Relaxed structures from a DFT study of these cases:
- bulk polar (Pca21) Hf0.5Zr0.5O2; ordered alloy, stress-free
- bulk bcc W; stress-free
- a shorted capacitor of polar (Pca21) Hf0.5Zr0.5O2 (001) between W(110) electrodes; 6 cation planes thick, ordered alloy, bcc W strained to fit the film, abrupt single-domain model

They can include metastable forms, forms that only their symmetry keeps from distorting, and reference structures, such as a clean host or a free molecule. Many lattices were held, and may come from another functional. Learned potentials proposed many of the starting structures, and made any amorphous part.

A periodic stack of film and electrode (18 Hf, 72 O, 55 W and 18 Zr atoms), relaxed in r2SCAN+rVV10 with its third lattice vector free:
163
Lattice="5.2453 0 0 0.0046 15.1053 0 -0.3545 3.6187 26.696" pbc="T T T"
Zr 2.521 7.547 0.018
Hf 5.099 10.024 0.082
O 3.37 0.937 0.649
O 0.749 6.624 0.596
O 3.379 10.993 0.642
O 0.749 1.56 0.747
O 3.429 5.974 0.764
O 0.805 11.629 0.799
O 1.399 8.991 1.123
O 4.01 13.604 1.14
O 3.999 3.53 1.179
O 1.354 4.042 1.179
O 4.033 8.612 1.207
O 1.372 14.098 1.159
Hf 0.159 2.614 2.487
Zr 2.784 4.934 2.521
Hf 0.163 7.614 2.473
Zr 2.767 10.014 2.489
Hf 0.163 12.705 2.492
Zr 2.776 15.06 2.465
O 1.929 6.676 3.133
O 4.551 0.914 3.171
O 1.931 1.659 3.167
O 4.566 5.94 3.196
O 4.544 10.984 3.158
O 1.922 11.716 3.186
O 3.864 3.576 3.741
O 1.212 3.993 3.738
O 3.844 8.621 3.724
O 1.194 9.017 3.703
O 3.847 13.664 3.709
O 1.212 14.073 3.718
Zr 2.441 2.606 5.029
Hf 5.069 4.952 5.028
Zr 2.444 7.646 5.02
Hf 5.058 9.979 5.007
Zr 2.444 12.677 5.02
Hf 5.062 15.019 5.001
O 3.282 5.904 5.64
O 3.292 10.935 5.649
O 3.288 0.87 5.654
O 0.653 1.638 5.666
O 0.663 6.68 5.673
O 0.652 11.708 5.655
O 4.001 3.575 6.271
O 1.363 3.997 6.265
O 4.008 8.599 6.271
O 1.361 9.037 6.274
O 4.011 13.639 6.253
O 1.359 14.065 6.255
Hf 0.159 2.617 7.515
Zr 2.785 4.973 7.545
Hf 0.179 7.661 7.545
Hf 0.164 12.676 7.52
Zr 2.789 15.016 7.529
Zr 2.801 10 7.555
O 1.936 1.665 8.128
O 4.607 5.895 8.129
O 1.971 6.736 8.133
O 4.605 10.923 8.144
O 1.968 11.768 8.102
O 4.574 15.991 8.161
O 3.879 3.555 8.802
O 1.233 3.992 8.781
O 3.9 8.586 8.817
O 3.871 13.625 8.782
O 1.221 14.075 8.79
O 1.254 9.052 8.852
Zr 2.431 2.554 10.027
Hf 5.058 4.916 10.011
Zr 2.405 12.717 10.042
Hf 5.036 15.02 10.033
Zr 2.446 7.668 10.081
Hf 5.055 9.989 10.068
O 3.291 5.886 10.541
O 3.246 10.936 10.517
O 0.644 6.696 10.583
O 0.639 11.743 10.564
O 3.23 15.909 10.586
O 0.615 1.632 10.677
O 1.339 3.894 11.306
O 3.972 13.609 11.337
O 3.941 3.606 11.371
O 3.941 8.689 11.365
O 1.264 14.128 11.361
O 1.302 8.977 11.503
Hf 0.115 2.654 12.535
Zr 2.703 4.95 12.528
Hf 0.026 7.533 12.485
Zr 2.759 10.159 12.51
Hf 0.171 12.711 12.528
Zr 2.823 14.852 12.614
O 2.125 12.088 12.831
O 0.775 5.702 12.95
O 4.745 10.832 12.878
O 3.353 6.83 12.969
O 4.13 16.293 13.041
O 1.489 16.389 13.425
W 0.739 5.377 14.949
W 4.901 10.834 14.943
W 2.135 12.314 14.932
W 3.219 6.84 14.989
W 1.344 2.682 15.096
W 3.669 4.028 15.122
W 4.459 13.644 15.125
W 1.546 15.016 15.117
W 4.074 16.394 15.091
W 0.272 8.179 15.256
W 2.592 9.529 15.253
W -0.206 3.36 17.268
W 2.171 4.74 17.254
W 4.552 6.088 17.282
W 1.682 7.426 17.298
W 4.057 8.852 17.314
W 1.193 10.269 17.303
W 3.574 11.606 17.278
W 0.707 12.941 17.254
W 3.078 14.329 17.274
W 0.241 15.721 17.283
W 2.633 17.078 17.294
W 1.204 2.668 19.482
W 3.584 4.032 19.478
W 0.721 5.395 19.477
W 3.113 6.781 19.474
W 0.25 8.169 19.482
W 2.611 9.539 19.499
W -0.245 10.911 19.497
W 2.159 12.286 19.485
W 4.547 13.657 19.485
W 1.672 15.02 19.495
W 4.059 16.398 19.505
W -0.253 3.351 21.734
W 2.134 4.707 21.672
W 4.544 6.093 21.657
W 1.668 7.458 21.673
W 4.04 8.85 21.713
W 1.192 10.231 21.718
W 3.575 11.563 21.729
W 0.711 12.941 21.694
W 3.097 14.321 21.702
W 0.252 15.741 21.726
W 2.623 17.084 21.719
W 3.539 4.112 23.818
W 3.057 6.678 23.759
W 0.294 8.197 23.766
W 4.596 13.669 23.826
W 1.76 14.972 23.764
W 0.629 5.399 23.937
W 2.11 12.144 23.936
W 1.178 17.877 23.932
W 2.634 9.446 23.951
W 4.918 10.763 23.965
W 4.047 16.301 23.983
O 1.004 13.606 25.188
O 3.85 12.348 25.292
O 3.003 17.82 25.29
O 0.317 6.975 25.448
O 2.926 7.861 25.464
O 0.228 16.999 25.532
Hf 4.676 8.535 26.638
Zr 2.07 16.282 26.64
Zr 2.043 6.233 26.65
Hf 4.708 18.666 26.673
